Relaxed structures: Fm-3m HfC(100) on Fm-3m NaBr(100)

8 cells of HfC(100) on 5 of NaBr(100), with [010] along [01-3]; the film is strained by +0.5% and +0.5% in the plane and +0.0% along its normal. The learned potential PET-MAD placed the film on the substrate, for up to three pairs of terminations. DFT then relaxed up to 6 Å on each side of the interface, with the rest of the substrate held and the rest of the film rigid, and the same atoms of each slab alone.

The interface (35 Br, 40 C, 40 Hf and 35 Na atoms), relaxed in r2SCAN+rVV10:
150
Lattice="4.165 8.3299 0 -8.3299 4.165 0 0 0 43.2" pbc="T T F"
Br -2.081 2.077 6.585
Br -6.246 6.242 6.585
Br -2.081 6.242 6.585
Br 2.084 6.242 6.585
Br -2.081 10.407 6.585
Na -4.162 4.162 6.715
Na 0.003 4.162 6.715
Na -4.162 8.327 6.715
Na 0.003 8.327 6.715
Na -4.162 12.492 6.715
Na -2.074 2.085 9.576
Br -4.165 4.162 9.613
Br 0 4.162 9.613
Na -6.239 6.25 9.576
Na -2.074 6.25 9.576
Na 2.091 6.25 9.576
Br -4.165 8.327 9.613
Br 0 8.327 9.613
Na -2.074 10.415 9.576
Br -4.165 12.492 9.613
Na 0 0 12.546
Br -2.083 2.083 12.546
Na -4.165 4.165 12.546
Na 0 4.165 12.546
Br -6.247 6.247 12.546
Br -2.083 6.247 12.546
Br 2.083 6.247 12.546
Na -4.165 8.33 12.546
Na 0 8.33 12.546
Br -2.083 10.412 12.546
Br 0 0 15.491
Na -2.083 2.083 15.491
Br -4.165 4.165 15.491
Br 0 4.165 15.491
Na -6.247 6.247 15.491
Na -2.083 6.247 15.491
Na 2.083 6.247 15.491
Br -4.165 8.33 15.491
Br 0 8.33 15.491
Na -2.083 10.412 15.491
Na 0 0 18.436
Br -2.083 2.083 18.436
Na -4.165 4.165 18.436
Na 0 4.165 18.436
Br -6.247 6.247 18.436
Br -2.083 6.247 18.436
Br 2.083 6.247 18.436
Na -4.165 8.33 18.436
Na 0 8.33 18.436
Br -2.083 10.412 18.436
Na -2.083 10.411 21.281
Na -2.059 2.074 21.377
Br -8.322 4.167 21.367
Br -4.161 4.155 21.366
Br -0.001 4.162 21.415
Na -2.09 6.221 21.376
Na -6.243 6.269 21.379
Na 2.059 6.251 21.378
Br -4.17 8.335 21.363
Br -0.008 8.322 21.361
Br -2.077 10.408 24.116
Na -4.039 3.979 24.267
Na -8.145 4.284 24.269
Na -0.174 8.202 24.252
Na -4.287 8.504 24.256
Br -1.938 1.975 24.356
Br -2.186 6.103 24.351
Br 1.938 6.337 24.354
Br -6.154 6.392 24.359
Na -0.007 4.16 24.501
C -3.178 3.134 27.448
C -0.017 4.146 27.368
C -7.337 5.15 27.447
C -5.188 9.321 27.45
Hf -1.084 2.048 27.462
Hf -2.115 5.211 27.466
C -4.182 6.226 27.478
Hf 1.047 6.243 27.466
Hf -6.25 7.245 27.462
C -1.029 7.304 27.451
C 2.064 8.31 27.478
C -2.101 10.391 27.527
Hf -5.242 4.136 27.57
Hf -3.124 8.318 27.572
Hf -0.027 9.368 27.572
Hf -4.175 11.416 27.571
C -1.062 2.072 29.719
Hf -0.018 4.144 29.735
C -2.091 5.189 29.72
C 1.026 6.218 29.72
C -6.275 7.265 29.72
Hf -3.126 3.115 29.77
C -5.228 4.151 29.754
Hf -7.318 5.203 29.769
Hf -4.184 6.227 29.771
Hf -1.048 7.253 29.771
C -3.139 8.304 29.755
Hf 2.064 8.31 29.771
Hf -5.241 9.34 29.77
C -0.012 9.355 29.755
Hf -2.101 10.393 29.802
C -4.19 11.431 29.754
Hf -1.059 2.063 32.064
C -3.142 3.104 32.064
Hf -5.224 4.145 32.064
C -0.018 4.145 32.064
C -7.307 5.186 32.064
Hf -2.101 5.186 32.064
C -4.183 6.228 32.064
Hf 1.023 6.228 32.064
Hf -6.266 7.269 32.064
C -1.059 7.269 32.064
Hf -3.142 8.31 32.064
C 2.064 8.31 32.064
C -5.224 9.351 32.064
Hf -0.018 9.351 32.064
C -2.101 10.393 32.064
Hf -4.183 11.434 32.064
Hf -3.142 3.104 34.339
Hf -0.018 4.146 34.339
Hf -7.306 5.187 34.339
Hf -4.183 6.228 34.339
Hf -1.059 7.269 34.339
Hf 2.065 8.31 34.339
Hf -5.224 9.352 34.339
Hf -2.1 10.393 34.339
C -1.06 2.06 34.391
C -5.225 4.143 34.391
C -2.102 5.184 34.391
C 1.022 6.225 34.391
C -6.267 7.267 34.391
C -3.143 8.308 34.391
C -0.019 9.349 34.391
C -4.184 11.432 34.391
Hf -1.06 2.062 36.592
Hf -5.225 4.145 36.592
Hf -2.101 5.186 36.592
Hf 1.023 6.227 36.592
Hf -6.266 7.269 36.592
Hf -3.142 8.31 36.592
Hf -0.019 9.351 36.592
Hf -4.184 11.434 36.592
C -3.142 3.101 36.67
C -0.019 4.143 36.67
C -7.307 5.184 36.67
C -4.184 6.225 36.67
C -1.06 7.266 36.67
C 2.064 8.308 36.67
C -5.225 9.349 36.67
C -2.101 10.39 36.67

The strained slab of Fm-3m HfC(100) alone (40 C and 40 Hf atoms), relaxed in r2SCAN+rVV10:
80
Lattice="4.165 8.3299 0 -8.3299 4.165 0 0 0 22.4" pbc="T T F"
C -3.143 3.1 6.588
C -0.019 4.141 6.588
C -7.308 5.182 6.588
C -4.184 6.224 6.588
C -1.06 7.265 6.588
C 2.064 8.306 6.588
C -5.225 9.347 6.588
C -2.101 10.389 6.588
Hf -1.06 2.06 6.663
Hf -5.225 4.142 6.663
Hf -2.101 5.184 6.663
Hf 1.023 6.225 6.663
Hf -6.266 7.266 6.663
Hf -3.142 8.307 6.663
Hf -0.019 9.349 6.663
Hf -4.184 11.431 6.663
C -1.06 2.06 8.874
Hf -3.142 3.101 8.91
C -5.225 4.142 8.874
Hf -0.019 4.142 8.91
Hf -7.307 5.184 8.91
C -2.101 5.183 8.874
Hf -4.184 6.225 8.91
C 1.023 6.224 8.874
C -6.266 7.266 8.874
Hf -1.06 7.266 8.91
C -3.142 8.307 8.874
Hf 2.064 8.307 8.91
Hf -5.225 9.348 8.91
C -0.019 9.348 8.874
Hf -2.101 10.39 8.91
C -4.184 11.431 8.874
Hf -1.06 2.06 11.201
C -3.142 3.101 11.201
Hf -5.225 4.142 11.201
C -0.018 4.142 11.201
C -7.307 5.184 11.201
Hf -2.101 5.184 11.201
C -4.184 6.225 11.201
Hf 1.023 6.225 11.201
Hf -6.266 7.266 11.201
C -1.06 7.266 11.201
Hf -3.142 8.307 11.201
C 2.064 8.307 11.201
C -5.225 9.348 11.201
Hf -0.018 9.348 11.201
C -2.101 10.39 11.201
Hf -4.184 11.431 11.201
C -1.061 2.058 13.527
Hf -3.142 3.101 13.475
C -5.226 4.14 13.527
Hf -0.018 4.143 13.475
Hf -7.307 5.184 13.475
C -2.102 5.181 13.527
Hf -4.183 6.225 13.475
C 1.022 6.223 13.527
C -6.267 7.264 13.527
Hf -1.059 7.266 13.475
C -3.143 8.305 13.527
Hf 2.064 8.308 13.475
Hf -5.224 9.349 13.475
C -0.02 9.346 13.527
Hf -2.101 10.39 13.475
C -4.185 11.429 13.527
Hf -1.06 2.06 15.728
Hf -5.225 4.142 15.728
Hf -2.102 5.183 15.728
Hf 1.022 6.225 15.728
Hf -6.266 7.266 15.728
Hf -3.143 8.307 15.728
Hf -0.019 9.348 15.728
Hf -4.184 11.431 15.728
C -3.143 3.099 15.806
C -0.019 4.14 15.806
C -7.308 5.181 15.806
C -4.184 6.222 15.806
C -1.06 7.263 15.806
C 2.063 8.305 15.806
C -5.225 9.346 15.806
C -2.102 10.387 15.806
